Relaxed surfaces of Sr4Nb5O15 (C2/m)

Miller indices refer to the conventional cell with roughly a = 17.1 Å, b = 5.7 Å, c = 7.0 Å, beta = 105.8°. A slab's termination, or an adsorbate's site, needn't be the most stable one. Unless it was free, the lattice is the bulk crystal's, which may come from another functional.

A (40-1) slab (10 Nb, 30 O and 8 Sr atoms), relaxed in RPBE with the first 9 atoms held:
48
Lattice="5.7399 0 0 2.8699 14.3606 0 0 0 23.6393" pbc="T T F"
O 2.87 2.887 11.816
O 5.74 5.689 11.814
Sr 2.87 5.82 11.825
O 2.87 8.619 11.82
Sr 2.87 11.419 11.814
O 5.74 11.549 11.826
O 2.87 14.351 11.823
Sr 5.74 14.354 11.757
Sr 5.74 2.884 11.882
O 2.87 3.141 7.838
O 5.74 5.456 7.765
Sr 2.87 5.586 8.012
Sr 5.74 3.008 8.076
Nb 5.74 5.899 9.649
O 1.392 1.428 9.739
O 4.348 1.428 9.739
O 1.505 7.132 9.656
O 4.235 7.132 9.656
Nb 2.87 2.815 9.77
O 4.283 10.101 9.776
O 7.197 10.101 9.776
O 4.299 12.918 9.815
O 7.181 12.918 9.815
O 1.423 4.309 9.865
O 4.317 4.309 9.865
Nb 2.87 8.74 9.881
Nb 5.74 11.426 9.919
Nb 2.87 14.245 9.925
Nb 5.74 5.814 13.686
Nb 2.87 8.523 13.734
O 1.455 1.376 13.762
O 4.285 1.376 13.762
O 1.424 4.339 13.826
O 4.316 4.339 13.826
O 4.274 12.923 13.768
O 7.206 12.923 13.768
O 1.454 7.144 13.861
O 4.286 7.144 13.861
Nb 5.74 0.076 13.981
O 4.236 10.104 14.012
O 7.244 10.104 14.012
Nb 5.74 11.385 13.991
Nb 2.87 3.017 14.072
Sr 2.87 11.648 15.626
Sr 2.87 0.105 15.704
O 2.87 2.598 15.822
O 5.74 11.844 15.857
O 2.87 14.157 15.853

A (40-1) slab with C added as an adsorbate (1 C, 10 Nb, 30 O and 8 Sr atoms), relaxed in RPBE with the first 29 atoms held:
49
Lattice="5.7399 0 0 2.8699 14.3606 0 0 0 23.6393" pbc="T T F"
O 5.74 11.844 6.533
O 2.87 14.157 6.536
O 2.87 2.598 6.568
Sr 2.87 0.105 6.685
Sr 2.87 11.648 6.763
Nb 2.87 3.017 8.317
Nb 5.74 0.076 8.408
O 4.236 10.104 8.377
O 7.244 10.104 8.377
Nb 5.74 11.385 8.398
O 1.454 7.144 8.528
O 4.286 7.144 8.528
O 1.455 1.376 8.627
O 4.285 1.376 8.627
O 1.424 4.339 8.563
O 4.316 4.339 8.563
O 4.274 12.923 8.621
O 7.206 12.923 8.621
Nb 5.74 5.814 8.703
Nb 2.87 8.523 8.655
Sr 5.74 2.884 10.507
O 2.87 2.887 10.573
O 5.74 5.689 10.576
Sr 2.87 5.82 10.564
O 2.87 8.619 10.57
Sr 2.87 11.419 10.575
O 5.74 11.549 10.564
O 2.87 14.351 10.566
Sr 5.74 14.354 10.632
O 1.415 1.499 12.457
O 4.136 7.2 12.451
Nb 5.801 11.386 12.453
O 7.115 13.07 12.504
O 2.329 4.679 12.594
O 4.29 10.238 12.633
O 4.567 2.275 12.682
Nb 2.766 2.849 12.674
O 4.356 12.937 12.655
Nb 2.956 14.179 12.724
O 7.228 10.278 12.863
Nb 3.073 8.715 13.235
O 7.201 7.563 13.76
Nb 5.334 7.068 13.94
O 5.644 0.28 14.473
O 2.522 3.032 14.627
Sr 5.693 2.625 14.777
O 5.237 5.36 14.794
Sr 2.589 5.512 14.815
C 4.111 8.314 14.822

A (40-1) slab with C added as an adsorbate (1 C, 10 Nb, 30 O and 8 Sr atoms), relaxed in RPBE with the first 29 atoms held:
49
Lattice="5.7399 0 0 2.8699 14.3606 0 0 0 23.6393" pbc="T T F"
O 5.74 11.844 6.533
O 2.87 14.157 6.536
O 2.87 2.598 6.568
Sr 2.87 0.105 6.685
Sr 2.87 11.648 6.763
Nb 2.87 3.017 8.317
Nb 5.74 0.076 8.408
O 4.236 10.104 8.377
O 7.244 10.104 8.377
Nb 5.74 11.385 8.398
O 1.454 7.144 8.528
O 4.286 7.144 8.528
O 1.455 1.376 8.627
O 4.285 1.376 8.627
O 1.424 4.339 8.563
O 4.316 4.339 8.563
O 4.274 12.923 8.621
O 7.206 12.923 8.621
Nb 5.74 5.814 8.703
Nb 2.87 8.523 8.655
Sr 5.74 2.884 10.507
O 2.87 2.887 10.573
O 5.74 5.689 10.576
Sr 2.87 5.82 10.564
O 2.87 8.619 10.57
Sr 2.87 11.419 10.575
O 5.74 11.549 10.564
O 2.87 14.351 10.566
Sr 5.74 14.354 10.632
O 4.372 4.237 12.45
Nb 2.867 14.288 12.443
O 1.408 4.261 12.489
Nb 5.735 11.378 12.475
O 4.317 13.014 12.576
O 7.179 12.998 12.572
O 4.371 1.427 12.69
O 1.354 1.453 12.712
Nb 2.862 2.937 12.661
O 4.217 7.044 12.747
O 1.486 7.06 12.748
Nb 5.726 5.938 12.802
O 4.3 10.24 12.753
O 7.16 10.231 12.76
Nb 2.861 8.744 13.13
Sr 5.69 3.01 14.337
O 2.939 3.186 14.543
O 5.733 5.43 14.624
Sr 2.837 5.94 14.779
C 2.866 8.474 14.928

A (40-1) slab (10 Nb, 30 O and 8 Sr atoms), relaxed in RPBE with the first 29 atoms held:
48
Lattice="5.7399 0 0 2.8699 14.3606 0 0 0 23.6393" pbc="T T F"
O 5.74 11.844 6.533
O 2.87 14.157 6.536
O 2.87 2.598 6.568
Sr 2.87 0.105 6.685
Sr 2.87 11.648 6.763
Nb 2.87 3.017 8.317
Nb 5.74 0.076 8.408
O 4.236 10.104 8.377
O 7.244 10.104 8.377
Nb 5.74 11.385 8.398
O 1.454 7.144 8.528
O 4.286 7.144 8.528
O 1.455 1.376 8.627
O 4.285 1.376 8.627
O 1.424 4.339 8.563
O 4.316 4.339 8.563
O 4.274 12.923 8.621
O 7.206 12.923 8.621
Nb 5.74 5.814 8.703
Nb 2.87 8.523 8.655
Sr 5.74 2.884 10.507
O 2.87 2.887 10.573
O 5.74 5.689 10.576
Sr 2.87 5.82 10.564
O 2.87 8.619 10.57
Sr 2.87 11.419 10.575
O 5.74 11.549 10.564
O 2.87 14.351 10.566
Sr 5.74 14.354 10.632
O 1.424 4.314 12.53
O 4.314 4.32 12.516
Nb 2.868 8.735 12.506
Nb 5.738 11.427 12.467
Nb 2.868 14.256 12.456
O 4.348 1.426 12.644
Nb 2.865 2.824 12.62
O 4.28 10.105 12.615
O 7.196 10.103 12.611
O 4.298 12.922 12.567
O 7.181 12.922 12.574
O 1.382 1.43 12.664
Nb 5.738 5.897 12.74
O 1.505 7.142 12.741
O 4.239 7.144 12.731
Sr 5.712 3.013 14.313
Sr 2.873 5.592 14.372
O 2.904 3.141 14.549
O 5.732 5.457 14.624

A (30-1) slab with Nb3Sr2O13 beyond the crystal's formula (23 Nb, 73 O and 18 Sr atoms), relaxed in r2SCAN:
114
Lattice="5.6653 0 0 0 23.0181 0 0 0 27.2132" pbc="T T F"
O 0 16.774 7.863
O 1.514 4.027 8.209
O 4.151 4.027 8.209
Sr 0 14.415 8.236
O 2.833 14.356 8.196
Nb 2.833 2.774 8.315
O 1.39 1.209 8.394
O 4.276 1.209 8.394
O 0 11.408 8.698
O 1.443 21.548 8.847
O 4.222 21.548 8.847
Nb 0 22.945 8.817
O 2.833 8.464 9.256
Sr 0 8.796 9.284
Nb 2.833 20.262 9.327
O 1.491 18.793 9.394
O 4.174 18.793 9.394
Sr 2.833 5.866 9.502
Nb 0 17.553 9.468
O 0 6.336 9.703
Sr 0 3.217 9.956
Nb 2.833 14.683 9.96
O 1.395 16.017 10.089
O 4.27 16.017 10.089
O 2.833 2.774 10.227
Nb 0 11.846 10.438
O 1.372 13.301 10.44
O 4.294 13.301 10.44
O 0 0.367 10.633
Sr 2.833 0.279 10.685
Nb 2.833 9.012 11.04
O 1.387 10.439 10.973
O 4.278 10.439 10.973
O 2.833 20.62 11.134
O 1.384 7.764 11.482
O 4.281 7.764 11.482
Sr 2.833 17.755 11.531
O 1.407 4.812 11.644
O 4.258 4.812 11.644
Nb 0 6.307 11.594
O 0 17.752 11.679
Sr 0 15.063 12.059
Nb 2.833 3.516 12.177
O 2.833 14.894 12.18
O 1.404 2.097 12.404
O 4.261 2.097 12.404
Sr 2.833 12.213 12.438
O 0 12.195 12.629
Nb 0 0.682 12.707
O 1.448 22.374 12.89
O 4.218 22.374 12.89
Sr 0 9.37 13.078
O 2.833 9.477 13.171
Nb 2.833 20.919 13.181
O 1.46 19.526 13.441
O 4.206 19.526 13.441
O 0 6.622 13.607
Nb 0 18.131 13.607
O 1.46 16.736 13.773
O 4.206 16.736 13.773
O 2.833 3.768 14.042
Nb 2.833 15.344 14.032
Sr 0 3.874 14.136
O 1.448 13.888 14.323
O 4.218 13.888 14.323
Nb 0 12.562 14.506
O 0 1.05 14.585
Sr 2.833 1.031 14.775
O 1.404 11.147 14.809
O 4.261 11.147 14.809
Nb 2.833 9.728 15.036
O 2.833 21.368 15.033
Sr 0 21.199 15.154
O 0 18.511 15.534
Nb 0 6.938 15.619
O 1.407 8.433 15.569
O 4.258 8.433 15.569
O 1.384 5.48 15.732
O 4.281 5.48 15.732
Sr 2.833 18.507 15.682
O 2.833 15.643 16.079
O 1.387 2.806 16.241
O 4.278 2.806 16.241
Nb 2.833 4.232 16.173
Sr 2.833 12.965 16.529
O 0 12.877 16.58
Nb 0 1.398 16.775
O 1.372 22.962 16.774
O 4.294 22.962 16.774
O 2.833 10.47 16.987
O 1.395 20.246 17.124
O 4.27 20.246 17.124
Sr 0 10.027 17.258
Nb 2.833 21.579 17.253
O 0 6.908 17.511
Sr 2.833 7.378 17.711
Nb 0 18.709 17.746
O 1.491 17.47 17.819
O 4.174 17.47 17.819
Sr 0 4.448 17.929
Nb 2.833 16 17.886
O 2.833 4.781 17.957
Nb 0 13.317 18.396
O 1.443 14.714 18.367
O 4.222 14.714 18.367
O 0 1.836 18.515
O 1.39 12.036 18.819
O 4.276 12.036 18.819
Nb 2.833 10.47 18.898
O 1.514 9.217 19.005
O 4.151 9.217 19.005
Sr 0 21.847 18.978
O 2.833 21.906 19.018
O 0 19.489 19.35

A (30-1) slab with O2 beyond the crystal's formula (20 Nb, 62 O and 16 Sr atoms), relaxed in r2SCAN:
98
Lattice="5.6653 0 0 0 23.0181 0 0 0 25.7666" pbc="T T F"
O 2.735 2.918 7.658
O 5.568 15.428 7.705
O 4.374 0.11 8.117
Nb 2.885 1.262 8.342
O 2.991 12.645 8.431
Sr 5.619 12.99 8.359
O 1.363 0.177 8.531
O 5.465 10.474 8.754
Nb 5.631 21.625 8.77
Sr 2.919 10.214 8.913
O 1.396 20.336 8.975
O 4.214 20.303 8.952
O 2.957 7.297 9.227
Nb 5.662 16.111 9.331
O 1.371 17.549 9.252
Nb 2.818 18.843 9.285
O 4.255 17.534 9.367
Sr 2.931 4.702 9.49
O 5.434 4.282 9.819
O 1.388 14.636 9.849
O 4.367 14.59 10.029
Nb 2.838 13.445 10.149
O 3.094 1.691 10.151
Sr 0.016 1.847 10.469
O 1.353 11.943 10.453
Nb 0.008 10.481 10.639
O 5.566 22.028 10.629
O 4.205 11.887 10.734
O 1.494 9.173 10.804
Sr 2.805 21.938 10.811
Nb 2.845 7.651 11.005
O 4.248 9.133 11.032
Sr 5.649 19.026 11.025
O 2.784 19.259 11.125
O 1.434 6.249 11.321
O 4.217 6.264 11.546
Nb 0.013 4.909 11.584
O 0.118 16.51 11.569
O 1.523 3.481 11.735
O 4.239 3.487 12.058
Sr 0.008 13.573 12.124
O 1.463 0.665 12.238
O 2.663 13.572 12.192
O 4.19 0.666 12.412
Nb 2.856 2.167 12.377
Nb 5.66 22.344 12.634
O 0.179 10.783 12.677
Sr 2.82 10.835 12.686
O 1.416 20.929 12.883
O 4.249 20.929 12.883
Sr 0.012 8.004 13.081
O 2.654 8.056 13.09
Nb 2.838 19.513 13.133
Nb 5.641 16.672 13.39
O 4.308 18.173 13.355
O 1.369 18.175 13.528
O 0.17 5.268 13.574
Sr 2.825 5.266 13.643
O 4.259 15.352 13.708
O 1.31 15.359 14.031
O 2.715 2.33 14.197
O 4.281 12.575 14.221
Nb 2.82 13.93 14.183
O 1.399 12.59 14.445
O 0.049 22.599 14.642
O 4.25 9.706 14.735
Sr 2.848 22.831 14.741
Nb 5.652 11.188 14.761
O 4.293 6.952 15.032
O 1.339 9.667 14.963
Sr 0.028 19.919 14.956
Nb 2.825 8.358 15.128
O 2.932 19.83 15.137
O 1.479 6.896 15.313
Sr 2.817 16.992 15.297
Nb 5.66 5.394 15.618
O 5.404 17.148 15.616
O 4.131 4.249 15.738
O 1.445 4.204 15.918
O 3.063 14.557 15.948
Sr 5.566 14.138 16.277
O 4.242 1.305 16.4
Nb 2.836 2.728 16.435
O 1.461 1.291 16.515
O 5.541 11.542 16.539
Nb 0.015 23.015 16.481
O 1.437 21.522 16.792
O 4.284 21.554 16.815
Sr 5.579 8.625 16.854
O 3.033 8.365 17.013
Nb 2.867 20.232 16.997
O 1.47 18.663 17.236
O 5.507 6.195 17.336
Sr 2.879 5.849 17.408
Nb 5.613 17.577 17.425
O 4.124 18.729 17.65
O 2.93 3.411 18.062
O 0.098 15.921 18.108

A (30-1) slab with O2 beyond the crystal's formula (20 Nb, 62 O and 16 Sr atoms), relaxed in r2SCAN:
98
Lattice="5.6653 0 0 0 23.0181 0 0 0 27.7222" pbc="T T F"
O 2.811 20.24 7.796
O 5.605 17.565 8.332
Sr 2.85 17.819 8.326
O 0.091 2.148 8.515
O 2.908 15.308 8.636
Sr 5.607 15.171 8.975
Nb 5.601 0.539 9.3
O 4.01 22.562 9.307
Nb 2.821 20.864 9.458
O 1.347 22.334 9.477
O 4.261 19.59 10.033
Nb 5.656 18.124 10.147
O 1.484 19.489 10.059
O 5.633 6.297 10.155
Sr 5.653 3.841 10.367
O 1.422 16.718 10.449
Nb 2.808 15.252 10.521
O 4.174 16.778 10.508
O 2.92 3.727 10.601
O 1.356 13.826 10.603
O 4.281 13.842 10.695
O 5.558 1.114 11.082
Sr 2.835 1.023 11.404
Nb 0.003 12.604 11.375
O 1.416 11.183 11.547
O 4.253 11.195 11.61
O 2.861 21.344 11.637
Sr 0.024 21.123 11.719
Nb 5.664 6.977 11.784
O 1.431 8.385 11.814
Nb 2.825 9.783 11.838
O 4.243 8.399 11.875
Sr 2.829 18.388 12.099
O 0.009 18.546 12.164
Nb 2.838 4.208 12.366
O 1.397 5.608 12.491
O 4.256 5.628 12.542
O 2.782 15.477 12.629
O 1.371 2.828 12.665
O 4.278 2.855 12.784
O 0.061 13.027 13.144
O 1.364 0.003 13.291
O 4.294 0.016 13.342
Nb 5.661 1.484 13.26
Sr 2.84 12.889 13.272
Nb 2.838 21.661 13.595
O 2.785 9.967 13.662
Sr 0 10.137 13.739
O 1.416 20.221 13.861
O 4.249 20.221 13.861
Sr 2.832 7.286 13.984
O 0.048 7.456 14.06
Nb 5.66 18.78 14.127
O 1.469 17.42 14.431
O 4.203 17.407 14.38
Sr 5.658 4.534 14.451
Nb 2.837 15.939 14.462
O 2.772 4.396 14.578
O 4.22 14.569 14.938
O 0.051 1.946 15.093
O 1.462 14.595 15.057
O 1.436 11.815 15.231
O 4.242 11.795 15.18
Nb 5.66 13.215 15.356
O 2.824 21.895 15.558
Sr 0.003 22.054 15.623
O 4.255 9.024 15.848
Nb 0.008 7.64 15.885
O 1.402 9.038 15.908
Nb 2.834 10.446 15.938
Sr 2.808 19.318 16.003
O 4.245 6.229 16.112
O 5.637 19.097 16.086
O 1.417 6.24 16.175
Nb 2.829 4.819 16.347
Sr 5.663 16.4 16.318
O 2.939 16.309 16.64
O 4.217 3.581 17.027
O 1.476 3.597 17.119
O 5.578 13.696 17.121
O 4.323 0.645 17.214
Nb 0.024 2.171 17.201
O 1.411 0.705 17.273
Sr 2.845 13.582 17.355
O 2.865 11.126 17.567
Nb 2.842 22.317 17.575
O 4.237 20.851 17.689
O 1.349 20.952 17.663
O 1.485 18.107 18.245
Nb 0.012 19.577 18.264
Nb 2.896 16.884 18.422
O 4.487 17.879 18.415
Sr 2.891 2.252 18.747
O 5.59 2.115 19.086
O 2.741 15.275 19.208
Sr 5.648 22.622 19.396
O 2.893 22.877 19.39
O 0.022 20.201 19.926

A (30-1) slab with Nb5Sr2O15 beyond the crystal's formula (25 Nb, 75 O and 18 Sr atoms), relaxed in r2SCAN:
118
Lattice="5.6653 0 0 0 23.0181 0 0 0 27.7222" pbc="T T F"
O 2.807 21.033 7.405
O 2.753 7.798 8.081
O 4.377 18.28 8.146
Nb 2.831 19.357 8.074
O 1.328 18.214 8.159
O 0.186 5.323 8.425
Sr 2.778 5.394 8.441
Nb 5.651 16.687 8.583
O 1.414 15.407 8.832
O 4.187 15.438 8.759
O 2.748 2.477 8.866
O 4.297 12.644 9.124
Nb 2.829 13.897 9.107
Sr 2.689 22.87 9.12
O 1.366 12.64 9.193
O 0.146 22.406 9.448
O 4.293 9.823 9.608
Nb 5.642 11.229 9.613
Nb 2.816 8.518 9.707
O 1.354 9.836 9.714
O 2.811 19.795 9.924
Nb 0 5.656 10.183
O 4.216 6.976 10.2
Sr 5.663 19.896 10.178
O 1.419 7.035 10.361
O 5.62 17.142 10.455
Nb 2.824 2.811 10.639
O 4.215 4.26 10.6
Sr 2.822 16.991 10.592
O 1.467 4.295 10.755
O 4.2 1.354 11.017
Sr 5.663 14.229 11.02
O 2.896 14.323 10.967
O 1.432 1.4 11.127
Nb 5.648 -0.001 11.213
O 5.58 11.622 11.421
O 4.206 21.639 11.547
O 1.452 21.648 11.641
Sr 5.648 8.697 11.786
O 2.963 8.683 11.936
Nb 2.824 20.257 11.97
O 1.462 18.776 12.131
O 4.23 18.818 12.142
Sr 2.847 6.013 12.263
O 5.542 5.932 12.375
Nb 5.657 17.467 12.491
Sr 5.65 3.166 12.627
O 1.375 15.993 12.591
O 4.189 16.088 12.684
O 2.943 3.042 12.828
Nb 2.823 14.605 12.985
Sr 2.83 0.371 13.198
O 1.411 13.257 13.188
O 5.604 0.47 13.271
O 4.324 13.365 13.309
Nb 5.658 11.839 13.469
O 1.3 10.365 13.602
O 4.217 10.533 13.767
Nb 2.833 9.066 13.861
O 2.833 20.575 13.861
O 1.448 7.598 13.955
O 4.365 7.766 14.12
Nb 0.007 6.292 14.253
O 1.342 4.766 14.414
O 4.254 4.875 14.534
O 0.061 17.661 14.451
Sr 2.835 17.76 14.524
Nb 2.843 3.526 14.737
O 2.722 15.089 14.894
O 1.476 2.043 15.039
O 4.29 2.138 15.131
Sr 0.015 14.965 15.095
Nb 0.008 0.664 15.232
O 0.123 12.199 15.347
Sr 2.818 12.118 15.459
O 1.435 22.331 15.58
O 4.203 22.373 15.591
O 2.703 9.448 15.786
Nb 2.842 20.892 15.752
Sr 0.017 9.434 15.937
O 4.213 19.501 16.082
O 1.459 19.51 16.175
O 0.085 6.509 16.301
Nb 0.017 18.132 16.509
O 4.233 16.731 16.595
Sr 0.002 3.902 16.702
O 1.465 16.777 16.705
O 2.769 3.808 16.755
O 4.198 13.836 16.967
Sr 2.843 1.14 17.13
O 1.45 13.871 17.122
Nb 2.841 15.32 17.083
O 0.045 0.989 17.267
O 4.246 11.096 17.361
O 1.45 11.155 17.522
Nb 0 12.475 17.539
Sr 0.002 21.253 17.545
O 2.855 21.355 17.798
O 4.312 8.295 18.008
Nb 2.849 9.613 18.015
Nb 0.023 6.902 18.109
O 1.372 8.308 18.114
O 5.52 18.744 18.275
O 4.299 5.491 18.529
Nb 2.836 4.235 18.615
O 1.368 5.487 18.598
Sr 2.976 18.279 18.602
O 4.251 2.725 18.89
O 2.917 15.654 18.856
O 1.478 2.693 18.963
Nb 0.014 1.444 19.139
Sr 2.887 12.738 19.281
O 5.479 12.808 19.297
O 2.912 10.334 19.641
Nb 2.834 21.792 19.649
O 1.288 22.869 19.576
O 4.337 22.936 19.563
O 2.859 20.117 20.317

A (30-1) slab with Sr4O6 beyond the crystal's formula (20 Nb, 66 O and 20 Sr atoms), relaxed in r2SCAN:
106
Lattice="5.6653 0 0 0 23.0181 0 0 0 27.7222" pbc="T T F"
O 2.88 20.26 7.784
O 0.148 17.563 8.305
Sr 2.759 17.847 8.311
O 5.571 2.252 8.548
O 2.675 15.04 8.721
Sr 0.081 15.127 9.037
Nb 0.051 0.622 9.296
O 0.187 12.066 9.322
O 1.602 22.573 9.27
Nb 2.843 20.92 9.439
Sr 2.761 12.247 9.452
O 4.264 22.455 9.502
O 2.607 9.754 9.744
Sr 0.085 9.504 9.882
O 1.412 19.627 9.983
O 4.21 19.561 10.021
Nb 0.006 18.195 10.101
O 0.141 6.649 10.168
O 4.222 16.795 10.33
Sr 0.078 3.976 10.403
O 1.494 16.844 10.487
Nb 2.853 15.401 10.638
O 2.604 3.598 10.698
O 4.244 13.916 10.745
O 1.453 13.941 10.957
O 0.163 1.16 11.09
Nb 0.005 12.608 11.226
Sr 2.831 1.03 11.365
O 4.261 11.163 11.363
Nb 2.845 9.732 11.641
O 2.782 21.31 11.625
O 1.421 11.229 11.668
Sr 5.65 21.156 11.704
O 4.279 8.395 11.817
Nb 0.016 6.932 11.952
O 1.374 8.453 12.052
Sr 2.832 18.493 12.108
O 5.646 18.554 12.139
O 4.313 5.489 12.264
Nb 2.838 4.155 12.466
O 1.426 5.59 12.507
O 2.96 15.692 12.624
O 4.285 2.766 12.699
O 1.378 2.846 12.972
Nb 0.009 1.445 13.231
O 5.467 12.842 13.173
Sr 2.835 12.868 13.244
O 4.305 22.969 13.229
O 1.378 23.002 13.324
O 3.023 10.144 13.62
Nb 2.831 21.658 13.595
Sr 5.654 10.143 13.723
O 1.416 20.221 13.861
O 4.249 20.221 13.861
Sr 2.843 7.28 13.999
O 5.475 7.279 14.102
Nb 0.002 18.783 14.127
O 1.454 17.439 14.399
O 3.03 4.581 14.549
Sr 5.663 4.555 14.478
Nb 2.824 15.978 14.491
O 4.192 17.472 14.493
O 1.455 14.577 14.75
O 4.213 14.657 15.023
O 5.537 1.731 15.098
O 1.406 11.833 15.215
Nb 5.659 13.268 15.256
O 4.184 11.935 15.458
Sr 0.001 21.948 15.614
O 2.852 21.887 15.584
O 1.459 8.971 15.671
Nb 2.817 10.492 15.77
O 4.219 9.029 15.905
Sr 2.848 19.285 16.019
O 1.412 6.194 16.054
Nb 5.653 7.691 16.081
O 0.05 19.131 16.097
O 4.237 6.26 16.359
Sr 0.001 16.393 16.358
Nb 2.828 4.815 16.496
O 2.67 16.264 16.632
O 1.379 3.482 16.765
O 4.254 3.507 16.977
O 0.228 13.825 17.024
Nb 5.645 2.022 17.084
O 1.338 0.579 17.236
Sr 2.754 13.448 17.32
O 4.276 0.628 17.392
O 2.692 10.774 17.555
Nb 2.826 22.246 17.622
O 1.421 20.814 17.739
O 4.287 20.881 17.701
Sr 2.748 7.919 17.84
O 0.225 7.669 17.978
O 4.234 17.986 18.22
Sr 0.072 5.177 18.27
Nb 5.655 19.521 18.284
O 2.645 5.357 18.4
Nb 2.782 16.801 18.426
O 1.231 17.868 18.453
Sr 2.751 2.296 18.685
O 0.158 2.383 19.002
O 2.926 15.171 19.174
Sr 0.073 22.594 19.411
O 2.685 22.878 19.418
O 5.618 20.182 19.938

A (30-1) slab with Nb6O14 beyond the crystal's formula (26 Nb, 74 O and 16 Sr atoms), relaxed in r2SCAN:
116
Lattice="5.6653 0 0 0 23.0181 0 0 0 28.0965" pbc="T T F"
O 5.606 11.051 7.261
O 1.505 8.344 7.843
Nb 0.018 9.471 8.095
O 4.057 8.569 8.235
Nb 2.797 6.9 8.526
O 1.438 5.535 8.617
O 4.23 5.611 8.606
O 0.069 15.445 8.8
Nb 5.659 4.251 9.031
Sr 0.111 12.955 9.079
O 1.372 2.808 9.199
O 4.206 2.855 9.26
Nb 2.812 1.45 9.52
O 2.64 12.571 9.476
O 1.42 0.018 9.65
O 4.242 0.053 9.703
O 0.231 10.183 9.833
Nb 5.662 21.65 9.959
Sr 2.855 10.133 10.057
O 1.417 20.245 10.145
O 4.24 20.259 10.137
O 2.727 7.256 10.355
Nb 0.006 16.081 10.449
O 4.278 17.495 10.438
O 1.394 17.494 10.485
Nb 2.834 18.826 10.452
O 0.045 4.535 10.903
Sr 2.811 4.575 10.931
O 4.319 14.541 10.936
O 1.34 14.557 11.054
Nb 2.834 13.376 11.168
O 2.765 1.75 11.38
Sr 5.649 1.8 11.423
O 4.283 11.829 11.517
O 1.429 11.853 11.797
O 0.012 21.971 11.826
Sr 2.828 21.982 11.8
Nb 0.012 10.458 11.91
O 4.228 9.101 11.992
O 1.457 9.117 12.181
Sr 0.001 19.001 12.192
Nb 2.84 7.644 12.318
O 2.85 19.224 12.285
O 4.226 6.253 12.61
O 5.629 16.42 12.744
O 1.445 6.271 12.756
Nb 5.657 4.902 12.922
O 4.202 3.49 12.989
O 1.446 3.514 13.081
Sr 5.659 13.735 13.105
O 2.962 13.545 13.242
O 1.456 0.663 13.537
O 4.204 0.658 13.495
Nb 2.827 2.126 13.498
O 5.516 10.73 13.822
Sr 2.838 10.897 13.811
Nb 5.663 22.335 13.805
O 1.416 20.929 14.048
O 4.249 20.929 14.048
Sr 5.659 7.943 14.286
O 2.982 8.11 14.274
Nb 2.835 19.522 14.292
Nb 0.006 16.714 14.599
O 1.376 18.176 14.559
O 4.294 18.182 14.602
O 5.536 5.294 14.855
Sr 2.838 5.104 14.991
O 1.386 15.325 15.016
O 4.296 15.35 15.107
Nb 2.841 13.938 15.175
O 1.387 12.568 15.341
O 2.869 2.419 15.353
O 4.272 12.586 15.486
Nb 5.658 11.195 15.779
O 5.648 22.633 15.812
O 1.376 9.722 15.915
Sr 2.832 22.856 15.904
O 4.27 9.738 16.104
Nb 2.821 8.381 16.186
O 1.403 6.986 16.299
Sr 0.005 19.876 16.296
O 2.821 19.886 16.27
O 4.215 7.011 16.58
Sr 2.849 17.039 16.674
O 0.068 17.089 16.716
Nb 5.664 5.463 16.928
O 1.492 4.282 17.043
O 4.178 4.298 17.16
Sr 0.022 14.265 17.165
O 2.787 14.304 17.194
Nb 5.664 0.013 17.644
O 1.439 1.346 17.612
Nb 2.827 2.758 17.647
O 4.22 1.344 17.658
O 0.106 11.583 17.742
Sr 5.643 8.706 18.039
O 1.415 21.612 17.951
O 4.258 21.598 17.959
Nb 2.836 20.208 18.137
O 2.601 8.656 18.264
O 1.413 18.821 18.446
O 4.256 18.786 18.394
O 0.192 6.268 18.621
Nb 0.02 17.389 18.576
O 4.292 15.984 18.836
O 1.46 16.031 18.897
Sr 2.722 5.884 19.018
Nb 2.839 14.588 19.066
O 2.764 3.394 19.297
O 4.268 13.228 19.491
O 1.394 13.305 19.479
Nb 0.036 11.939 19.57
O 4.44 10.27 19.861
Nb 2.815 9.369 20.002
O 1.327 10.495 20.253
O 2.892 7.789 20.835
